Relaxed structures from a DFT study of the gas-phase abstraction RhCl(PF3)2 + H → Rh(PF3)2 + HCl

They can include metastable forms and fragments. Learned potentials proposed many of the starting structures.

The reactants' complex (1 Cl, 6 F, 1 H, 2 P and 1 Rh atoms, doublet), relaxed in ωB97X-D3(BJ):
11
pbc="F F F"
Rh -0.32 -0.707 0.824
Cl 1.016 -2.212 1.898
F 0.717 -1.954 -1.952
P -0.39 -1.076 -1.31
F -0.257 0.178 -2.217
F -1.644 -1.718 -1.971
F -0.206 2.28 2.107
P 0.416 1.318 1.054
F 0.309 2.231 -0.198
F 1.921 1.525 1.372
H -1.562 0.136 0.393
